Relaxed point defects in YBi3O6 (R-3)

Each is one defect in a periodic cell, named by the atoms that it adds and removes. Nearby atoms may have rearranged, and its site needn't be the most stable one. Unless it was free, the lattice is the bulk crystal's, which may come from another functional.

One interstitial Fe atom (Bi18FeO36Y6, charge +2, atomic moments summing to 3.9 μB), loosely relaxed in r2SCAN:
61
Lattice="5.1894 -8.9883 0 -5.1894 -8.9883 0 0 0 -11.1256" pbc="T T T"
Y -5.09 -9.023 -11.052
O -1.042 -13.781 -10.5
O 1.835 -12.181 -10.471
O -1.143 -10.428 -10.397
Bi 1.653 -4.088 -9.893
Bi -2.514 -5.857 -9.798
O 3.378 -8.82 -9.738
Bi 1.082 -8.123 -9.726
O -4.048 -7.479 -9.698
O -4.191 -10.482 -9.49
Y -0.064 -12.096 -9.293
Bi 3.247 -10.96 -9.038
O -0.935 -7.134 -9.047
O 1.769 -6.182 -9.003
O -0.364 -4.087 -8.992
Bi -0.8 -15.586 -8.865
Bi -2.432 -9.509 -8.695
O 0.45 -13.909 -8.073
O 1.286 -10.755 -8.08
O -1.767 -11.531 -7.889
Fe 0.468 -2.389 -7.726
Y 0.012 -5.749 -7.479
O 3.967 -10.641 -6.813
O -3.594 -9.838 -6.773
O -0.59 -16.064 -6.651
O 0.955 -3.928 -6.497
O -1.778 -5.83 -6.161
Bi 0.768 -14.444 -5.992
Bi 1.537 -10.006 -6.012
O 0.681 -7.342 -5.98
Bi -2.361 -11.626 -5.841
Y 5.117 -9.018 -5.524
Bi -1.605 -7.803 -5.252
O -0.477 -10.339 -5.159
O -0.922 -13.33 -5.109
Bi 2.464 -6.543 -5.052
Bi -1.06 -3.5 -5.052
O 1.955 -11.848 -4.871
O 3.161 -8.479 -4.473
O -3.814 -7.595 -4.547
O 0.061 -1.781 -4.187
Y 0.093 -11.921 -3.624
O -1.367 -7.307 -3.191
O 1.838 -6.617 -2.99
O -0.518 -4.187 -2.989
Bi -3.463 -7.093 -2.346
O 0.657 -13.625 -2.195
O -1.641 -11.69 -2.185
Bi 2.633 -8.535 -2.165
Bi 0.745 -2.533 -2.236
O 1.132 -10.657 -2.026
Y -0.027 -6.061 -1.836
Bi -1.347 -14.117 -1.455
Bi 2.454 -12.251 -1.366
O -3.363 -9.128 -1.386
O -0.774 -16.387 -1.317
Bi -1.139 -9.811 -1.305
O -0.928 -1.665 -1.085
O 1.023 -7.732 -0.66
O -2.005 -6.086 -0.713
O 1.121 -4.496 -0.739

One interstitial Fe atom (Bi18FeO36Y6, charge +4, atomic moments summing to 3.8 μB), loosely relaxed in r2SCAN:
61
Lattice="5.1894 -8.9883 0 -5.1894 -8.9883 0 0 0 -11.1256" pbc="T T T"
O -0.337 -10.023 -10.441
O -1.447 -13.306 -10.328
O 1.987 -12.595 -10.269
O 3.033 -9.577 -10.31
Bi 1.089 -8.502 -9.828
Bi -2.398 -5.612 -9.737
Bi 1.539 -3.975 -9.676
O -4.418 -7.856 -9.384
Y 0.019 -11.939 -9.295
O 0.313 -1.359 -9.242
Bi -2.307 -9.312 -9.097
Bi -1.045 -15.24 -8.988
O -0.633 -4.671 -8.975
Bi 3.352 -11.155 -8.83
O -0.992 -7.641 -8.683
O 2.006 -5.695 -8.434
O 1.315 -10.391 -8.151
O 0.214 -13.805 -8.088
O -1.707 -11.185 -8.112
Fe -5.058 -8.957 -8.035
Y 0.069 -6.108 -7.364
O -0.411 -16.429 -7.056
O 4.113 -9.917 -7.029
O -3.401 -9.305 -6.987
Bi -2.576 -11.282 -6.108
Bi 0.846 -14.4 -6.005
Bi 1.436 -9.908 -5.981
O 0.49 -7.855 -5.956
O -1.696 -5.784 -5.891
O 0.946 -4.718 -5.722
O 1.693 -12.421 -5.232
O -0.752 -10.375 -5.205
Y 5.088 -8.862 -5.197
O -1.057 -13.476 -5.126
Bi -1.489 -8.046 -5.064
Bi 2.519 -6.011 -5.039
Bi -1.172 -3.887 -5.045
O 3.075 -9.037 -4.407
O -3.756 -10.173 -4.286
O 0.553 -15.989 -4.237
Y 0.004 -12.06 -3.724
O -0.852 -7.756 -3.085
O 1.983 -5.857 -3.024
O -1.186 -4.492 -3.045
O 1.099 -10.514 -2.447
Bi 1.231 -2.21 -2.43
O 0.904 -13.586 -2.26
O -1.729 -11.906 -2.304
Bi 2.656 -8.935 -2.345
Bi -3.828 -6.76 -2.274
Y 0.035 -6.047 -1.9
O 4.267 -10.297 -1.846
Bi -0.786 -9.525 -1.526
Bi -1.764 -13.953 -1.387
Bi 2.655 -12.517 -1.425
O -0.396 -16.206 -1.172
O -3.378 -9.612 -1.129
O 0.567 -7.924 -0.738
O -1.836 -5.551 -0.653
O 1.362 -4.794 -0.525
Y 5.112 -9.108 -0.064

One interstitial Fe atom (Bi18FeO36Y6, atomic moments summing to 3.8 μB), loosely relaxed in r2SCAN:
61
Lattice="5.1894 -8.9883 0 -5.1894 -8.9883 0 0 0 -11.1256" pbc="T T T"
O 1.875 -12.148 -10.46
O -0.936 -10.278 -10.492
O -1.225 -13.599 -10.399
O -4.321 -10.484 -9.856
O -4.131 -7.283 -9.882
O 3.41 -8.816 -9.806
Bi 1.06 -8.206 -9.803
Bi -2.511 -5.769 -9.769
Bi 1.585 -4.011 -9.645
Y -0.013 -12.003 -9.285
O -0.992 -7.223 -9.189
Bi 3.499 -10.908 -9.013
O 1.703 -6.261 -9.001
Bi -0.853 -15.5 -8.92
Bi -2.599 -9.522 -8.942
O -0.456 -4.124 -8.507
O 0.325 -13.85 -8.066
O -1.919 -11.463 -8.141
O 1.445 -10.727 -8.062
Y -0.004 -6.117 -7.447
O 4.19 -10.599 -6.901
O -0.458 -16.197 -6.788
O -3.146 -9.461 -6.693
Fe -0.071 -3.238 -6.628
O -1.884 -6.282 -6.306
O 1.203 -4.577 -6.284
Bi 0.812 -14.637 -5.977
Bi -2.571 -11.469 -6
Bi 1.577 -10.029 -6.004
O 0.565 -7.724 -6.002
Y -5.137 -9.056 -5.542
O -0.458 -10.525 -5.351
Bi -1.553 -8.107 -5.161
Bi 2.576 -6.406 -5.063
O 1.836 -11.935 -4.888
O -0.893 -13.89 -4.717
Bi -1.671 -4.366 -4.634
O -3.87 -7.484 -4.547
O 3.425 -8.41 -4.38
O 0.94 -1.739 -4.393
Y -0.066 -12.048 -3.688
O -1.287 -7.18 -3.119
O 1.893 -6.326 -3.054
O -0.376 -3.989 -2.857
O -1.793 -11.5 -2.379
Bi -3.371 -6.83 -2.442
Bi 2.687 -8.538 -2.28
Bi 0.883 -2.299 -2.34
O 0.987 -10.635 -2.163
O 0.559 -13.428 -1.944
Y 0.062 -5.915 -1.765
O 4.18 -10.148 -1.59
O -3.33 -8.84 -1.477
Bi -1.545 -14.014 -1.372
Bi 2.336 -12.228 -1.397
Bi -1.029 -9.671 -1.429
O -0.977 -16.192 -1.284
O 0.868 -7.726 -0.689
O -1.978 -5.736 -0.694
O 1.249 -4.475 -0.553
Y 0.072 -17.835 -0.11

One interstitial Fe atom (Bi18FeO36Y6, charge -2, atomic moments summing to 3.8 μB), loosely relaxed in r2SCAN:
61
Lattice="5.1894 -8.9883 0 -5.1894 -8.9883 0 0 0 -11.1256" pbc="T T T"
O 1.417 -12.856 -10.65
O -0.494 -10.182 -10.577
O -1.513 -13.329 -10.166
O 0.898 -16.067 -9.936
O 3.508 -8.678 -9.773
Bi 0.867 -8.331 -9.758
O 0.565 -1.474 -9.763
Bi -2.736 -5.582 -9.741
Bi 1.467 -3.987 -9.507
Y -0.024 -11.92 -9.19
Bi 3.634 -10.755 -9.153
O 1.509 -6.186 -8.984
Bi -1.092 -15.477 -8.871
O -1.059 -7.522 -8.899
Bi -2.629 -9.196 -8.824
O -0.636 -4.108 -8.253
O 1.408 -10.488 -8.168
O 0.488 -13.876 -8.105
O -1.523 -10.799 -7.981
Y -0.061 -6.159 -7.329
O 4.24 -10.376 -7.184
O -3.303 -8.646 -6.885
O -0.892 -16.125 -6.774
Fe -0.105 -3.039 -6.72
Bi -2.605 -12.176 -6.554
O 0.648 -7.938 -6.274
Bi 0.929 -14.534 -6.093
Bi 1.514 -9.95 -6.053
O -1.899 -6.187 -6.053
Y 5.158 -8.945 -5.694
O 0.56 -4.68 -5.692
O 1.531 -12.486 -5.558
Bi -1.706 -8.25 -5.199
Bi 2.752 -6.273 -4.999
O -0.234 -10.359 -4.912
Bi -1.429 -4.229 -4.693
O -0.271 -1.956 -4.648
O -0.66 -14.206 -4.361
O 3.482 -8.228 -4.356
O -3.742 -8.148 -4.196
Y 0.13 -12.184 -3.743
O -1.344 -7.016 -3.2
O 1.824 -13.441 -2.853
O 2.014 -6.333 -2.909
Bi 0.759 -2.145 -2.797
O -0.396 -3.935 -2.65
Bi -3.331 -6.947 -2.353
Bi 2.764 -8.431 -2.29
O -1.53 -11.819 -2.151
O 1.166 -10.859 -2.115
O 4.436 -10.104 -1.706
Y 0.072 -5.973 -1.74
Bi -0.793 -9.787 -1.503
O -0.966 -16.288 -1.255
Bi 2.64 -12.269 -1.293
Bi -1.68 -13.865 -1.213
O -3.068 -8.842 -1.195
O 0.665 -7.862 -0.723
O 1.499 -4.672 -0.658
O -1.884 -5.709 -0.598
Y -4.991 -8.809 -0.1

One interstitial Fe atom (Bi18FeO36Y6, charge -4, atomic moments summing to 2.1 μB), loosely relaxed in r2SCAN:
61
Lattice="5.1894 -8.9883 0 -5.1894 -8.9883 0 0 0 -11.1256" pbc="T T T"
O -0.7 -10.203 -10.475
O -1.279 -13.457 -10.393
O 1.868 -12.55 -10.239
O 0.647 -1.93 -10.143
Bi -2.571 -5.502 -9.878
O -4.205 -7.387 -9.774
Bi 1.085 -8.51 -9.717
Bi 1.585 -4.178 -9.652
O 3.842 -8.896 -9.418
Y -0.002 -12.025 -9.186
O -0.613 -4.629 -9.233
Bi -2.453 -9.391 -8.935
O 1.599 -6.485 -8.937
Bi -1.207 -2.125 -8.927
Bi -0.827 -15.696 -8.819
O -0.771 -7.996 -8.714
O -1.937 -11.391 -8.182
O 0.482 -13.884 -8.071
O 1.101 -10.428 -8.012
Y -0.151 -6.138 -7.491
O -2.213 -6.35 -6.848
O -0.39 -16.188 -6.738
O -3.084 -9.308 -6.747
Fe -0.271 -2.905 -6.55
O 3.921 -10.363 -6.515
O 0.8 -4.382 -6.527
Bi 1.089 -14.547 -6.052
Bi -2.87 -11.463 -6.121
Bi 1.495 -10.061 -5.984
O 0.498 -7.5 -5.877
O 1.348 -12.141 -5.411
Y -5.066 -8.939 -5.433
Bi -1.536 -8.11 -5.195
O -0.65 -10.231 -5.129
Bi 2.634 -6.344 -5.008
O -1.03 -13.919 -4.488
O -3.807 -7.415 -4.467
O 3.538 -8.216 -4.275
O -3.955 -10.466 -4.225
Bi -1.74 -3.878 -4.237
Y -0.221 -12.018 -3.777
O -1.254 -7.436 -2.958
O 1.913 -6.402 -3.014
O 0.176 -4.086 -3.005
O 0.966 -10.524 -2.468
Bi -3.279 -6.685 -2.429
O -1.869 -11.694 -2.291
Bi 2.727 -8.48 -2.251
Bi 1.077 -2.297 -2.274
O 0.576 -13.286 -1.969
Y 0.078 -5.942 -1.806
O 4.227 -10.039 -1.701
Bi 2.342 -12.012 -1.551
Bi -1.519 -13.945 -1.351
Bi -0.96 -9.49 -1.431
O -3.173 -8.717 -1.215
O 4.144 -7.264 -1.077
O -1.928 -5.519 -0.836
O 0.462 -7.835 -0.618
O 1.398 -4.68 -0.547
Y -5.061 -8.908 -0.062

One interstitial Fe atom (Bi18FeO36Y6, charge -3, atomic moments summing to 2.9 μB), loosely relaxed in r2SCAN:
61
Lattice="5.1894 -8.9883 0 -5.1894 -8.9883 0 0 0 -11.1256" pbc="T T T"
O -0.622 -10.256 -10.564
O -1.298 -13.486 -10.347
O 1.957 -12.435 -10.146
Bi -2.548 -5.448 -9.938
O 0.519 -1.882 -9.926
Bi 1.007 -8.479 -9.759
O 3.563 -8.955 -9.648
Bi 1.534 -4.201 -9.613
O -4.216 -7.679 -9.499
Y -0.032 -12.01 -9.198
O -0.688 -4.706 -9.181
O 1.595 -6.45 -8.963
Bi 3.731 -11.009 -8.913
Bi -2.554 -9.358 -8.891
Bi -0.808 -15.699 -8.771
O -0.881 -7.915 -8.79
O 0.461 -13.94 -8.101
O -1.929 -11.439 -8.123
O 1.133 -10.41 -8.032
Y -0.134 -6.194 -7.469
O 4.2 -10.36 -6.778
O -0.512 -16.169 -6.671
O -3.1 -9.349 -6.73
O -2.155 -6.426 -6.682
O 0.943 -4.434 -6.62
Fe -0.143 -2.989 -6.5
Bi -2.703 -11.473 -6.057
Bi 1.056 -14.521 -6.013
Bi 1.397 -10.026 -5.973
O 0.495 -7.636 -5.907
O 1.362 -12.174 -5.443
Y -5.071 -8.943 -5.416
O -0.645 -10.335 -5.211
Bi -1.613 -8.073 -5.175
Bi 2.665 -6.363 -5.018
O -0.952 -13.948 -4.569
O -3.831 -7.384 -4.444
O 3.523 -8.255 -4.267
Bi -1.71 -3.775 -4.312
O -3.883 -10.409 -4.222
Y -0.161 -12.062 -3.749
O 0.223 -4.032 -3.065
O -1.297 -7.306 -2.987
O 1.978 -6.364 -2.995
O 0.951 -10.469 -2.49
O -1.872 -11.77 -2.356
Bi -3.325 -6.73 -2.351
Bi 1.127 -2.287 -2.299
Bi 2.772 -8.441 -2.219
O 0.577 -13.261 -1.934
Y 0.092 -5.885 -1.862
O 4.202 -10.081 -1.683
Bi 2.374 -11.958 -1.588
Bi -0.913 -9.481 -1.448
Bi -1.519 -13.942 -1.319
O -3.189 -8.624 -1.156
O -0.901 -16.247 -1.122
O -1.911 -5.398 -0.887
O 0.425 -7.819 -0.691
O 1.371 -4.64 -0.54
Y -5.086 -8.97 -0.034

One interstitial Fe atom (Bi18FeO36Y6, charge -1, atomic moments summing to 3 μB), loosely relaxed in r2SCAN:
61
Lattice="5.1894 -8.9883 0 -5.1894 -8.9883 0 0 0 -11.1256" pbc="T T T"
O 1.902 -12.21 -10.48
O -0.839 -10.233 -10.493
O -1.211 -13.584 -10.408
O -4.146 -7.234 -9.942
O -4.318 -10.459 -9.847
O 3.463 -8.802 -9.767
Bi 1.01 -8.175 -9.781
Bi -2.515 -5.729 -9.783
Bi 1.545 -4.013 -9.617
Y 0.025 -12.002 -9.287
O -0.981 -7.222 -9.206
Bi 3.538 -10.899 -8.999
Bi -0.849 -15.487 -8.942
Bi -2.577 -9.514 -8.92
O 1.67 -6.233 -8.949
O -0.457 -4.147 -8.536
O -1.853 -11.429 -8.174
O 0.385 -13.869 -8.104
O 1.488 -10.749 -8.055
Y -0.086 -6.087 -7.407
O 4.228 -10.632 -6.893
O -0.4 -16.232 -6.83
O -3.112 -9.419 -6.694
Fe -0.03 -3.236 -6.539
O -2.014 -6.434 -6.401
Bi -2.711 -11.552 -6.075
O 1.182 -4.684 -6.109
Bi 0.874 -14.706 -5.988
Bi 1.634 -9.976 -5.996
O 0.493 -7.751 -6.042
Y -5.137 -9.067 -5.542
O -0.343 -10.443 -5.317
Bi -1.539 -8.218 -5.192
Bi 2.585 -6.359 -5.069
O 1.92 -11.825 -4.765
O -0.894 -13.934 -4.697
Bi -1.72 -4.386 -4.615
O -3.937 -7.486 -4.539
O 3.436 -8.45 -4.361
O 0.925 -1.739 -4.37
Y -0.094 -12.032 -3.752
O -1.283 -7.176 -3.126
O 1.88 -6.3 -3.072
O -0.43 -3.969 -2.865
Bi -3.362 -6.827 -2.477
O -1.792 -11.514 -2.37
Bi 2.694 -8.536 -2.291
Bi 0.879 -2.281 -2.327
O 0.949 -10.629 -2.147
O 0.533 -13.417 -1.972
Y 0.053 -5.905 -1.777
O 4.169 -10.133 -1.583
O -3.371 -8.871 -1.523
Bi -1.544 -13.99 -1.375
Bi 2.319 -12.242 -1.433
Bi -0.997 -9.672 -1.437
O -0.996 -16.189 -1.287
O 0.823 -7.708 -0.674
O -1.978 -5.689 -0.708
O 1.212 -4.472 -0.53
Y 0.076 -17.819 -0.113

One interstitial Fe atom (Bi18FeO36Y6, charge +1, atomic moments summing to 3 μB), loosely relaxed in r2SCAN:
61
Lattice="5.1894 -8.9883 0 -5.1894 -8.9883 0 0 0 -11.1256" pbc="T T T"
O 1.895 -12.113 -10.465
O -0.934 -10.278 -10.494
O -1.152 -13.608 -10.438
O -4.28 -10.535 -9.856
O -4.116 -7.319 -9.895
O 3.419 -8.845 -9.782
Bi 1.075 -8.2 -9.824
Bi -2.513 -5.802 -9.776
Bi 1.593 -3.961 -9.677
Y -0.006 -11.995 -9.296
O -0.983 -7.245 -9.228
Bi 3.472 -10.925 -8.997
O 1.732 -6.274 -8.989
Bi -0.856 -15.512 -8.942
Bi -2.588 -9.5 -8.931
O -0.37 -4.129 -8.503
O 0.306 -13.842 -8.075
O -1.894 -11.443 -8.13
O 1.45 -10.734 -8.033
Y 0.003 -6.156 -7.48
O 4.21 -10.597 -6.878
O -0.446 -16.173 -6.801
O -3.113 -9.438 -6.665
Fe -0.067 -3.211 -6.646
O -1.906 -6.309 -6.385
Bi 0.764 -14.573 -6.016
Bi -2.508 -11.427 -5.99
Bi 1.568 -10.035 -5.961
O 0.609 -7.743 -6
O 0.891 -4.649 -6.036
Y -5.132 -9.022 -5.538
O -0.481 -10.565 -5.333
Bi -1.621 -8.025 -5.135
Bi 2.493 -6.429 -5.092
O -0.943 -13.794 -4.817
O 1.923 -11.945 -4.757
Bi -1.513 -4.304 -4.726
O -3.871 -7.445 -4.515
O 3.371 -8.414 -4.44
O 0.971 -1.698 -4.387
Y -0.044 -12.07 -3.676
O -1.396 -6.937 -3.188
O 1.86 -6.382 -3.07
O -0.409 -3.976 -2.897
Bi -3.46 -6.903 -2.363
O -1.748 -11.569 -2.291
Bi 2.683 -8.508 -2.291
Bi 0.901 -2.279 -2.338
O 0.975 -10.637 -2.108
O 0.622 -13.491 -2.029
Y 0.045 -5.902 -1.762
O 4.159 -10.219 -1.551
O -3.375 -8.942 -1.503
Bi -1.523 -14.003 -1.385
Bi 2.371 -12.192 -1.392
Bi -1.001 -9.711 -1.415
O -0.943 -16.235 -1.316
O 0.907 -7.713 -0.715
O -1.984 -5.773 -0.685
O 1.248 -4.44 -0.584
Y 0.045 -17.89 -0.084

One interstitial Fe atom (Bi18FeO36Y6, charge +3, atomic moments summing to 2.9 μB), loosely relaxed in r2SCAN:
61
Lattice="5.1894 -8.9883 0 -5.1894 -8.9883 0 0 0 -11.1256" pbc="T T T"
O -0.333 -10.044 -10.448
O -1.462 -13.288 -10.341
O 1.948 -12.604 -10.318
O 3.016 -9.52 -10.255
Bi 1.041 -8.523 -9.789
Bi -2.426 -5.621 -9.732
Bi 1.548 -3.958 -9.67
O -4.433 -7.847 -9.387
Y -0.002 -11.935 -9.293
O 0.296 -1.436 -9.258
Bi -2.428 -9.321 -8.996
O -0.663 -4.674 -8.966
Bi -1.052 -15.25 -8.943
Bi 3.362 -11.17 -8.84
O -1.077 -7.631 -8.644
O 1.989 -5.679 -8.417
Fe -0.022 -17.912 -8.077
O 0.254 -13.808 -8.11
O -1.78 -11.272 -8.122
O 1.271 -10.397 -8.138
Y 0.053 -6.114 -7.37
O -0.478 -16.325 -7.012
O 3.983 -9.909 -7.035
O -3.388 -9.338 -6.929
Bi -2.582 -11.299 -6.086
Bi 0.85 -14.421 -6.016
Bi 1.518 -9.932 -5.988
O 0.531 -7.847 -5.945
O -1.691 -5.776 -5.894
O 0.951 -4.734 -5.711
Y -0.046 -17.852 -5.284
O 1.708 -12.376 -5.235
O -0.745 -10.384 -5.205
O -1.036 -13.525 -5.111
Bi -1.45 -8.075 -5.072
Bi 2.513 -6.052 -5.045
Bi -1.157 -3.887 -5.046
O 3.161 -9.051 -4.382
O 0.659 -16.031 -4.275
O -3.791 -10.207 -4.271
Y 0.003 -12.068 -3.736
O -0.85 -7.774 -3.077
O -1.171 -4.509 -3.051
O 1.989 -5.906 -3.018
O 1.087 -10.524 -2.445
Bi 1.209 -2.227 -2.411
O 0.885 -13.632 -2.286
O -1.747 -11.938 -2.319
Bi 2.691 -8.944 -2.335
Bi -3.832 -6.812 -2.281
Y 0.036 -6.062 -1.894
O 4.231 -10.364 -1.765
Bi -0.773 -9.537 -1.507
Bi -1.774 -13.965 -1.383
Bi 2.629 -12.542 -1.428
O -0.448 -16.299 -1.273
O -3.401 -9.613 -1.137
O 0.56 -7.931 -0.719
O -1.833 -5.566 -0.65
O 1.356 -4.792 -0.536
Y 5.103 -9.134 -0.032
